Relaxed structures: amorphous B58Si36C6 at 2.074 g/cm³

A learned potential made each cell by melting and quenching, and DFT then relaxed it at 0 K.

A cell of the glass, at a fixed density (58 B, 6 C and 36 Si atoms), relaxed in r2SCAN+rVV10:
100
Lattice="11.1042 0 0 0 11.1042 0 0 0 11.1042" pbc="T T T"
Si 10.31 0.969 0.015
B 2.254 4.274 0.067
Si 5.706 6.109 0.063
B 6.373 3.303 0.175
B 10.711 7.043 0.487
B 8.911 7.618 0.525
B 3.771 4.227 0.782
Si 9.322 5.598 0.931
Si 2.469 8.097 1.157
Si 8.551 0.811 1.722
Si 2.057 5.694 1.776
B 0.603 7.665 1.761
Si 7.688 3.084 1.898
C 5.414 6.271 1.915
B 4.008 5.571 2.256
Si 7.914 7.938 2.314
B 9.147 4.471 2.518
B 5.975 7.463 2.695
Si 4.02 3.565 2.764
B 5.487 5.286 3.08
Si 3.294 8.016 3.333
Si 8.277 9.991 3.394
B 0.198 8.066 3.511
B 8.624 6.358 3.557
Si 6.167 3.107 3.661
B 10.391 3.795 3.792
Si 1.004 5.005 3.848
C 5.097 8.117 3.855
B 5.424 9.572 4.115
B 9.018 4.842 4.152
B 10.801 2.266 4.41
C 6.162 4.868 4.379
B 9.987 7.193 4.39
B 9.829 9.038 4.414
B 5.091 11.024 4.543
B 1.701 8.2 4.615
B 0.609 6.804 4.71
B 6.756 10.551 4.736
Si 2.876 3.969 4.81
B 7.565 5.561 4.787
B 0.738 0.951 4.929
Si 0.584 9.948 4.887
Si 6.219 1.377 5.26
B 9.632 3.059 5.307
Si 2.555 1.757 5.399
B 10.243 1.395 5.744
B 4.214 0.71 5.774
Si 4.81 5.102 5.755
Si 5.083 7.553 5.763
B 9.264 7.974 5.802
B 10.584 6.725 6.074
Si 7.388 7.11 6.139
B 9.993 9.628 6.116
B 9.208 0.096 6.163
Si 8.332 4.263 6.211
B 7.534 11.087 6.317
Si 1.302 7.52 6.688
B 3.957 10.598 6.933
Si 0.754 1.225 7.07
B 4.114 8.874 7.063
B 0.306 9.508 7.099
Si 10.402 4.992 7.162
B 10.347 8.127 7.233
Si 5.512 0.81 7.548
B 5.554 4.363 7.555
B 6.837 10.236 7.598
C 7.091 4.332 7.737
B 7.446 5.938 7.771
B 5.266 9.835 7.907
B 2.767 9.858 7.881
B 1.147 10.555 8.128
Si 0.891 3.42 8.182
B 9.832 7.532 8.807
B 4.038 9.005 8.847
B 3.975 10.688 8.769
Si 9.717 1.989 8.881
B 9.972 5.765 8.976
Si 1.967 6.47 9.041
B 8.356 6.462 9.059
B 5.422 2.023 9.174
Si 7.924 3.494 9.229
Si 4.34 3.869 9.227
B 2.327 4.442 9.29
Si 7.831 9.848 9.281
B 9.313 0.153 9.45
Si 1.52 0.787 9.826
B 0.059 6.82 9.808
Si 10.885 10.067 9.764
B 8.486 8.022 9.934
C 6.699 2.277 10.115
B 0.263 2.431 10.105
B 8.827 5.085 10.116
Si 3.833 0.974 10.175
Si 3.787 7.553 10.231
B 10.22 8.229 10.396
B 10.656 5.282 10.516
Si 7.545 0.61 10.641
B 0.735 4.018 10.586
B 7.759 6.49 10.705
C 5.137 4.273 10.961

A cell of the glass, at a fixed density (58 B, 6 C and 36 Si atoms), relaxed in r2SCAN+rVV10:
100
Lattice="11.1042 0 0 0 11.1042 0 0 0 11.1042" pbc="T T T"
Si 7.82 5.375 0.337
B 2.724 2.595 0.426
B 3.041 4.426 0.398
B 5.441 1.437 0.674
Si 0.873 1.492 0.8
Si 10.15 4.516 0.764
Si 1.399 5.55 0.862
B 4.719 4.612 1.133
Si 2.712 8.945 1.08
Si 6.561 10.976 1.325
B 3.997 1.769 1.595
Si 5.212 8.036 1.6
B 5.28 2.96 1.744
B 3.561 3.458 1.76
Si 6.015 5.855 2.086
C 0.147 1.27 2.716
B 5.836 9.574 2.72
B 7.876 0.089 2.872
Si 3.321 0.773 3.221
Si 1.388 5.771 3.247
Si 3.667 9.308 3.182
Si 10.335 4.471 3.322
Si 9.74 0.386 3.393
B 0.37 2.693 3.427
Si 6.113 3.071 3.561
Si 2.958 3.977 3.576
B 7.382 9.46 3.723
B 1.386 1.022 3.782
B 6.432 10.79 3.807
B 6.35 5.18 3.984
B 7.099 1.31 4.092
C 1.723 2.664 4.228
Si 2.723 7.428 4.446
B 4.781 4.242 4.647
Si 8.248 4.971 4.907
Si 8.836 8.937 4.951
C 10.019 10.57 5.031
C 1.37 0.105 5.058
B 4.057 0.403 5.067
Si 4.919 6.253 5.176
B 5.807 0.335 5.321
C 0.338 10.401 5.518
B 7.081 10.015 5.629
B 7.446 0.814 5.74
B 1.647 2.957 5.802
C 2.704 0.235 5.905
B 8.769 10.76 6.123
B 1.805 8.054 6.226
Si 4.906 3.219 6.407
Si 8.878 6.824 6.412
B 0.168 3.659 6.613
B 0.698 9.305 6.582
B 6.123 1.521 6.688
B 1.891 4.506 6.73
B 2.209 1.558 6.775
B 0.501 2.048 6.844
Si 2.711 6.363 6.832
B 5.536 7.408 6.861
B 6.404 8.997 6.94
B 2.969 3.158 7.003
Si 8.221 3.744 7.019
Si 2.86 9.811 7.06
B 7.881 1.736 7.179
B 0.403 7.706 7.229
B 10.041 4.626 7.258
B 7.195 7.43 7.579
B 4.614 8.858 7.672
B 10.618 6.215 7.84
B 0.571 4.633 7.945
Si 6.126 4.335 7.989
B 1.036 1.235 8.133
B 4.248 7.006 8.09
Si 9.156 10.044 8.066
B 5.877 6.278 8.195
B 10.996 9.181 8.174
B 2.418 2.221 8.434
B 5.903 9.919 8.418
B 2.153 4.022 8.452
B 7.47 8.964 8.467
Si 6.285 0.868 8.648
B 0.624 2.932 8.627
Si 1.334 10.481 8.78
Si 8.715 1.06 8.99
Si 11.001 7.534 9.286
B 4.93 3.51 9.475
B 4.754 9.196 9.474
B 3.531 2.303 9.723
B 4.862 6.471 9.745
B 3.742 7.828 9.659
B 3.257 4.071 9.757
Si 6.983 7.054 9.782
B 5.225 1.842 10.053
Si 10.443 2.501 10.293
Si 6.607 9.546 10.309
B 4.475 4.979 10.518
Si 1.874 7.408 10.645
B 5.214 8.024 10.653
Si 2.392 10.862 10.923
B 3.827 1.212 11.013
Si 6.154 3.579 11.086

A cell of the glass, at a fixed density (58 B, 6 C and 36 Si atoms), relaxed in r2SCAN+rVV10:
100
Lattice="11.1042 0 0 0 11.1042 0 0 0 11.1042" pbc="T T T"
B 9.747 1.13 0.064
Si 5.812 1.932 0.117
B 0.84 10.137 0.087
Si 8.414 9.566 0.265
B 0.246 1.593 0.542
Si 9.623 2.982 0.549
Si 8.613 7.145 0.705
B 2.913 7.928 0.661
B 4.71 8.259 0.737
B 3.55 9.605 0.652
Si 6.533 10.824 0.733
B 10.573 6.91 1.013
B 0.912 6.352 1.539
C 0.409 10.043 1.598
B 1.704 3.775 1.685
Si 9.792 10.917 1.696
Si 3.446 0.053 1.913
C 2.125 7.28 1.941
B 1.088 1.972 1.997
B 0.389 4.81 2.162
Si 5.436 2.955 2.262
Si 0.473 8.293 2.301
B 9.198 3.534 2.361
Si 7.406 6.487 2.71
Si 5.381 7.759 2.653
B 6.486 10.844 2.738
C 1.987 0.914 2.791
Si 7.351 4.167 2.871
B 1.127 10.72 2.865
Si 3.223 4.149 3.032
B 9.199 1.232 3.139
B 10.323 2.473 3.185
B 0.829 3.289 3.159
Si 3.333 6.601 3.305
B 4.84 10.961 3.343
B 5.871 1.297 3.385
B 10.405 4.244 3.366
B 7.627 0.75 3.743
B 5.785 9.491 3.707
Si 8.987 8.724 3.997
B 7.468 10.059 3.992
C 8.538 6.937 4.213
B 10.919 8.927 4.208
C 0.747 10.092 4.249
C 1.891 3.341 4.397
Si 2.65 1.567 4.526
B 4.718 0.946 4.746
B 9.79 6.068 4.748
B 6.45 1.515 5.006
B 4.785 10.245 5.007
Si 7.129 3.384 5.1
B 10.453 4.457 5.115
B 7.474 0.084 5.381
B 1.071 4.155 5.436
B 6.425 9.726 5.391
Si 0.165 7.354 5.458
Si 2.553 7.137 5.59
B 8.032 6.781 5.725
Si 1.531 10.79 5.763
B 5.803 0.24 6.044
Si 3.428 9.345 6.155
Si 9.095 3.388 6.329
B 9.457 5.441 6.408
Si 7.275 5.152 6.585
B 8.157 10.794 6.821
Si 7.109 8.413 6.854
Si 1.408 5.41 6.989
B 10.618 6.338 7.325
B 10.775 8.015 7.448
B 8.684 9.535 7.832
Si 0.884 9.626 7.818
Si 6.18 0.408 8.116
B 3.923 9.371 8.164
B 8.342 0.072 8.418
B 5.556 8.182 8.363
Si 8.891 2.325 8.49
B 10.096 8.921 8.658
Si 6.512 5.186 8.792
B 10.225 7.166 8.87
B 3.74 7.774 8.985
B 2.454 8.999 8.985
Si 6.619 2.696 9.136
B 5.231 9.929 9.142
B 5.151 6.686 9.202
Si 1.09 4.441 9.362
B 10.812 10.306 9.448
B 9.015 9.992 9.496
B 9.642 0.543 9.56
Si 8.61 6.08 9.642
Si 9.895 4.096 9.669
B 3.596 10.318 9.955
B 2.302 7.666 10.098
B 5.26 8.242 10.097
Si 0.605 6.591 10.224
B 0.036 0.436 10.475
B 4.014 7.162 10.487
B 2.215 9.315 10.712
Si 3.631 1.16 10.818
B 5.116 9.74 10.936
Si 1.935 2.857 11.017

A cell of the glass, at a fixed density (58 B, 6 C and 36 Si atoms), relaxed in r2SCAN+rVV10:
100
Lattice="11.1042 0 0 0 11.1042 0 0 0 11.1042" pbc="T T T"
C 8.997 0.829 0.146
Si 5.737 8.342 0.077
B 1.125 8.355 0.088
B 2.889 0.062 0.407
Si 3.015 5.859 0.405
B 9.472 7.627 0.539
Si 0.929 0.44 0.769
Si 5.604 10.622 0.815
B 1.211 6.827 1.048
Si 5.823 3.283 1.084
B 0.306 9.613 1.078
B 4.387 7.301 1.272
C 9.836 9.182 1.295
B 3.957 4.3 1.504
Si 7.154 5.214 1.466
B 10.543 6.482 1.519
C 3.774 10.565 1.504
Si 8.689 10.71 1.452
B 4.718 5.722 1.684
B 5.984 6.871 1.691
B 1.478 8.495 1.82
Si 3.469 8.821 2.175
B 9.829 7.883 2.351
B 6.937 10.669 2.354
B 0.451 7.35 2.593
Si 1.426 1.692 2.706
Si 9.077 5.732 2.78
Si 2.886 3.539 3.094
Si 3.112 0.157 3.261
Si 6.107 2.293 3.31
Si 6.675 7.511 3.458
B 1.284 8.329 3.611
B 8.667 7.762 3.665
B 6.571 9.732 3.729
B 6.407 0.381 3.823
B 4.658 1.048 4.165
Si 10.732 1.266 4.161
Si 4.773 8.828 4.247
B 4.348 2.798 4.345
Si 1.634 9.957 4.785
B 5.775 3.771 4.964
Si 1.578 4.495 4.962
Si 9.006 4.89 5.13
Si 1.205 6.847 5.142
B 9.192 8.14 5.193
Si 5.818 6.005 5.277
B 6.605 10.532 5.264
B 10.813 10.811 5.42
Si 10.668 3.257 5.472
B 4.004 1.621 5.623
B 7.159 4.439 5.695
B 4.555 3.216 6.033
B 10.177 9.346 6.003
B 10.594 7.593 6.078
B 4.118 8.35 6.116
B 9.074 6.711 6.201
Si 7.999 9.49 6.235
B 2.611 9.217 6.423
Si 5.234 0.238 6.543
B 7.506 5.881 6.536
B 6.179 3.355 6.603
B 2.649 7.316 6.6
B 4.493 6.736 6.713
Si 10.256 1.345 6.893
Si 2.972 4.12 6.888
Si 2.616 1.8 7.03
B 4.09 9.811 7.142
B 10.925 8.532 7.524
B 8.065 7.126 7.613
B 9.9 7.043 7.658
B 1.554 8.471 7.665
B 3.373 5.876 7.82
Si 5.463 8.385 7.765
C 7.323 8.588 7.825
C 6.494 2.632 7.929
B 2.574 9.997 7.986
Si 8.142 1.612 8.089
B 6.054 1.105 8.165
B 2.124 0.494 8.399
B 2.017 6.87 8.352
B 4.908 6.463 8.568
B 7.952 9.799 8.686
Si 0.171 0.683 8.907
B 4.087 9.573 8.935
Si 6.797 5.574 8.975
Si 0.114 6.5 8.957
Si 10.001 9.668 9.013
B 7.209 0.174 9.142
B 6.662 3.396 9.292
B 3.394 6.491 9.506
B 4.55 7.963 9.584
Si 2.453 8.451 9.614
Si 3.842 0.335 9.725
B 5.944 0.913 10.19
B 7.744 1.394 10.459
C 6.512 2.46 10.592
B 10.399 0.908 10.721
B 10.529 8.829 10.836
Si 7.641 6.874 10.948
B 11.004 7.047 10.915

A cell of the glass, at a fixed density (58 B, 6 C and 36 Si atoms), relaxed in r2SCAN+rVV10:
100
Lattice="11.1042 0 0 0 11.1042 0 0 0 11.1042" pbc="T T T"
B 4.919 5.614 0.238
Si 0.667 1.192 0.349
Si 9.85 2.597 0.274
B 0.468 6.219 0.626
B 0.037 10.288 0.768
Si 3.489 8.91 0.922
B 4.955 7.248 1.089
Si 9.009 10.338 1.121
Si 4.404 1.478 1.341
B 6.979 7.457 1.256
B 5.931 4.669 1.438
B 7.507 5.697 1.513
Si 2.285 2.328 2.049
B 4.617 5.716 1.962
B 8.305 8.604 2.02
Si 8.532 1.652 2.112
Si 6.202 2.736 2.186
B 10.868 6.251 2.216
B 0.849 10.133 2.277
B 9.083 5.947 2.458
B 6.178 6.398 2.514
B 2.523 9.613 2.646
B 6.809 8.395 2.828
B 9.647 7.556 2.891
Si 3.169 4.553 2.988
B 7.626 5.521 3.287
C 0.046 7.56 3.285
B 1.384 0.198 3.399
B 1.006 8.8 3.358
Si 0.671 4.848 3.691
C 1.844 1.577 3.805
B 8.309 8.369 3.797
C 0.19 10.264 3.793
Si 5.678 9.72 3.924
B 3.688 10.178 3.921
B 8.611 6.617 4.126
B 6.858 7.057 4.053
Si 4.864 3.105 4.186
B 9.803 10.617 4.231
Si 9.477 1.543 4.334
B 2.513 8.941 4.424
Si 3.519 1.11 4.624
Si 0.529 2.671 4.748
B 8.161 4.834 4.78
C 8.688 9.619 4.785
B 11.086 7.301 4.858
B 0.944 9.54 5.03
B 9.63 5.489 5.118
B 7.248 10.241 5.147
C 0.03 5.814 5.286
B 2.808 10.21 5.55
Si 6.559 3.89 5.806
Si 5.757 7.205 5.803
C 11.048 8.58 5.876
B 9.459 8.779 5.937
Si 7.744 1.764 5.991
Si 3.383 8.069 6.13
B 6.415 0.23 6.195
B 6.117 9.68 6.329
B 3.474 0.563 6.595
Si 1.282 5.262 6.561
B 1.119 3.283 6.747
B 3.508 10.001 7.137
B 6.092 5.607 7.168
B 5.085 10.865 7.16
B 8.57 8.057 7.27
B 6.825 8.553 7.312
B 2.238 6.862 7.449
B 7.091 6.979 7.571
Si 0.721 8.25 7.559
Si 2.719 2.249 7.743
Si 9.152 1.392 7.888
Si 10.485 3.494 7.908
B 5.72 4.131 7.895
B 4.508 5.311 7.929
B 8.771 6.527 8.141
B 4.075 3.717 8.378
B 3.754 6.717 8.478
Si 8.864 9.93 8.507
B 9.055 4.94 8.671
Si 2.102 9.83 8.67
Si 5.501 7.845 9.037
Si 10.013 7.97 9.04
Si 5.483 10.267 9.158
Si 7.233 4.024 9.404
B 2.303 6.916 9.39
Si 2.098 0.88 9.629
Si 8.11 1.908 9.895
B 9.064 6.304 9.94
Si 3.472 5.088 9.963
Si 10.527 4.689 10.298
B 2.255 8.529 10.286
Si 7.566 10.762 10.275
B 1.391 5.629 10.429
B 1.119 7.334 10.63
B 6.072 6.959 10.801
Si 3.987 10.987 10.82
B 6.636 5.172 11.018
B 0.832 9.061 11.015
B 7.784 6.502 11.088

A cell of the glass, at a fixed density (58 B, 6 C and 36 Si atoms), relaxed in r2SCAN+rVV10:
100
Lattice="11.1042 0 0 0 11.1042 0 0 0 11.1042" pbc="T T T"
Si 1.237 10.927 0.254
Si 6.306 2.054 0.398
Si 10.241 8.017 0.437
Si 2.794 8.403 0.513
Si 8.674 5.969 0.582
B 8.82 11.052 0.697
B 3.026 0.375 1.087
C 2.415 6.667 1.105
Si 9.472 1.928 1.182
B 10.579 0.077 1.315
B 3.741 4.295 1.328
B 5.415 3.548 1.486
B 9.576 9.683 1.5
B 7.638 0.987 1.588
Si 6.332 8.762 1.634
Si 0.7 6.8 1.704
B 6.194 5.024 1.899
B 4.319 10.918 1.943
B 3.093 9.711 1.991
B 3.412 5.965 2.077
B 7.836 10.196 2.082
B 7.769 5.662 2.357
B 6.483 6.844 2.421
B 4.02 3.068 2.47
B 3.573 1.385 2.586
B 4.966 6.045 2.701
B 4.815 9.504 2.778
B 10.729 10.228 2.785
B 8.312 2.042 2.974
B 3.312 4.553 3.054
B 9.151 9.412 3.147
B 5.289 4.134 3.236
B 7.261 0.654 3.258
Si 7.472 3.933 3.348
Si 1.496 9.583 3.27
Si 10.711 1.221 3.392
Si 5.25 0.413 3.589
Si 10.929 6.386 3.716
B 7.422 6.675 3.872
B 5.653 7.003 3.966
Si 2.462 0.558 4.131
B 8.106 10.474 4.056
Si 9.072 7.707 4.194
B 1.295 7.766 4.256
B 5.017 8.562 4.277
B 9.848 10.515 4.306
B 8.676 0.991 4.399
B 4.806 5.432 4.384
B 3.138 5.54 4.526
B 6.005 4.1 4.834
C 2.534 6.988 5.055
B 0.889 9.221 5.382
C 10.512 9.721 5.536
Si 6.412 5.963 5.574
Si 4.249 10.901 5.628
B 3.166 8.265 5.73
C 4.547 8.996 5.681
Si 11.037 5.378 5.798
B 1.158 7.553 5.998
Si 7.651 10.465 6.015
B 9.795 8.177 6.102
Si 2.201 5.214 6.228
Si 8.438 1.981 6.356
Si 6.315 3.025 6.476
C 1.959 8.954 6.477
C 10.89 7.081 6.637
Si 9.438 4.058 6.693
B 8.355 8.71 6.817
B 9.646 9.826 6.815
B 5.116 8.484 7.144
Si 5.956 0.459 7.205
B 5.949 6.948 7.289
B 6.892 8.459 7.648
B 8.348 5.235 7.93
Si 2.319 9.629 8.1
B 7.308 6.495 8.213
B 5.756 9.772 8.194
Si 2.592 6.076 8.464
Si 0.249 6.778 8.458
B 4.335 7.237 8.483
Si 7.732 1.4 8.631
Si 6.577 4.19 8.564
B 4.175 9.095 8.567
Si 10.153 10.036 8.711
Si 10.153 4.723 8.822
B 5.719 6.028 8.838
B 6.893 9.167 9.449
B 0.895 10.093 9.421
B 11.073 8.42 9.645
B 7.275 2.877 9.914
B 5.195 9.769 9.867
Si 8.306 10.579 9.904
B 4.941 6.78 10.203
Si 7.119 6.985 10.176
B 4.214 8.34 10.153
Si 8.967 3.829 10.577
B 1.152 8.921 10.655
B 5.873 8.44 10.794
Si 3.353 5.578 10.877
Si 4.774 0.324 11.026
